Relaxed structures: Pm-3m LaZn(110) on F-43m BAs(110)

3 cells of LaZn(110) on 4 of BAs(110), with [1-11] along [1-10]; the film is strained by +4.5% and +4.5% in the plane and −3.9% along its normal. The learned potential PET-MAD placed the film on the substrate, for up to three pairs of terminations. DFT then relaxed up to 6 Å on each side of the interface, with the rest of the substrate held and the rest of the film rigid, and the same atoms of each slab alone.

The interface (56 As, 56 B, 15 La and 15 Zn atoms), relaxed in r2SCAN+rVV10:
142
Lattice="6.7606 0 0 0 9.5609 0 0 0 48" pbc="T T F"
As 3.377 1.116 6.894
As 6.757 1.116 6.894
As 3.377 5.897 6.894
As 6.757 5.897 6.894
B 1.687 2.119 7.421
B 5.068 2.119 7.421
B 1.687 6.899 7.421
B 5.068 6.899 7.421
As 1.69 3.611 8.735
As 5.07 3.611 8.735
B 3.379 4.776 8.72
B 6.76 4.776 8.72
As 1.69 8.392 8.735
As 5.07 8.392 8.735
B 3.379 9.556 8.72
B 6.76 9.556 8.72
As 0.003 1.188 10.421
As 3.383 1.188 10.421
B 1.693 2.383 10.438
B 5.073 2.383 10.438
As 0.003 5.969 10.421
As 3.383 5.969 10.421
B 1.693 7.164 10.438
B 5.073 7.164 10.438
B 0 0 12.113
B 3.38 0 12.113
As 1.69 3.585 12.113
As 5.07 3.585 12.113
B 0 4.78 12.113
B 3.38 4.78 12.113
As 1.69 8.366 12.113
As 5.07 8.366 12.113
As 0 1.195 13.804
As 3.38 1.195 13.804
B 1.69 2.39 13.804
B 5.07 2.39 13.804
As 0 5.976 13.804
As 3.38 5.976 13.804
B 1.69 7.171 13.804
B 5.07 7.171 13.804
B 0 0 15.494
B 3.38 0 15.494
As 1.69 3.585 15.494
As 5.07 3.585 15.494
B 0 4.78 15.494
B 3.38 4.78 15.494
As 1.69 8.366 15.494
As 5.07 8.366 15.494
As 0 1.195 17.184
As 3.38 1.195 17.184
B 1.69 2.39 17.184
B 5.07 2.39 17.184
As 0 5.976 17.184
As 3.38 5.976 17.184
B 1.69 7.171 17.184
B 5.07 7.171 17.184
B 0 0 18.874
B 3.38 0 18.874
As 1.69 3.585 18.874
As 5.07 3.585 18.874
B 0 4.78 18.874
B 3.38 4.78 18.874
As 1.69 8.366 18.874
As 5.07 8.366 18.874
As 0 1.195 20.564
As 3.38 1.195 20.564
B 1.69 2.39 20.564
B 5.07 2.39 20.564
As 0 5.976 20.564
As 3.38 5.976 20.564
B 1.69 7.171 20.564
B 5.07 7.171 20.564
B 0 0 22.254
B 3.38 0 22.254
As 1.69 3.585 22.254
As 5.07 3.585 22.254
B 0 4.78 22.254
B 3.38 4.78 22.254
As 1.69 8.366 22.254
As 5.07 8.366 22.254
As 0 1.195 23.945
As 3.38 1.195 23.945
B 1.69 2.39 23.945
B 5.07 2.39 23.945
As 0 5.976 23.945
As 3.38 5.976 23.945
B 1.69 7.171 23.945
B 5.07 7.171 23.945
As 1.697 3.593 25.614
As 5.073 3.598 25.619
B 0.005 4.784 25.63
B 3.386 4.785 25.645
As 1.698 8.364 25.63
As 5.062 8.352 25.647
B 6.753 9.545 25.627
B 3.386 0.005 25.659
As 6.758 1.205 27.292
B 1.677 2.381 27.26
B 5.076 2.415 27.288
As 0.003 5.975 27.33
B 1.691 7.152 27.302
B 5.08 7.153 27.349
As 3.386 1.223 27.373
As 3.375 5.947 27.385
As 1.73 8.383 28.943
B 0.033 0.117 29.01
As 1.573 3.509 28.97
As 5.106 3.544 29.044
B 0.026 4.849 29.048
As 5.137 8.399 29.035
B 3.408 0.023 29.073
B 3.273 4.729 29.119
Zn 6.495 1.814 30.546
Zn 1.711 5.814 30.578
La 5.032 5.865 30.963
La 3.174 2.337 31.114
Zn 3.692 8.899 31.185
La 0.436 8.656 31.497
La 0.578 3.867 33.584
Zn 1.883 0.806 33.731
La 5.086 0.806 33.7
Zn 4.114 3.943 33.697
La 2.973 7.039 33.706
Zn 6.282 6.89 33.854
La 2.789 2.402 36.261
Zn 6.169 2.402 36.261
Zn 1.662 5.589 36.261
La 5.042 5.589 36.261
La 0.535 8.776 36.261
Zn 3.916 8.776 36.261
La 5.046 0.808 38.746
La 0.539 3.995 38.746
La 2.792 7.181 38.746
Zn 1.663 0.806 38.829
Zn 3.916 3.993 38.829
Zn 6.17 7.18 38.829
La 2.794 2.392 41.232
Zn 6.181 2.393 41.221
Zn 1.674 5.58 41.221
La 5.047 5.579 41.232
La 0.54 8.766 41.232
Zn 3.927 8.767 41.221

The strained slab of Pm-3m LaZn(110) alone (15 La and 15 Zn atoms), relaxed in r2SCAN+rVV10:
30
Lattice="6.7606 0 0 0 9.5609 0 0 0 23.04" pbc="T T F"
La 2.777 2.345 6.482
Zn 6.158 2.343 6.537
Zn 1.651 5.53 6.537
La 5.031 5.532 6.482
La 0.524 8.719 6.482
Zn 3.905 8.717 6.537
Zn 1.648 0.753 8.897
Zn 3.902 3.94 8.897
Zn 6.155 7.127 8.897
La 5.026 0.75 8.993
La 0.519 3.937 8.993
La 2.773 7.124 8.993
La 2.773 2.348 11.519
Zn 6.153 2.348 11.519
Zn 1.646 5.535 11.519
La 5.027 5.535 11.519
La 0.519 8.722 11.519
Zn 3.9 8.722 11.519
La 5.03 0.754 14.004
La 0.523 3.941 14.004
La 2.777 7.128 14.004
Zn 1.647 0.752 14.087
Zn 3.901 3.939 14.087
Zn 6.154 7.126 14.087
La 2.778 2.338 16.49
Zn 6.165 2.339 16.479
Zn 1.658 5.526 16.479
La 5.031 5.525 16.49
La 0.524 8.712 16.49
Zn 3.912 8.713 16.479
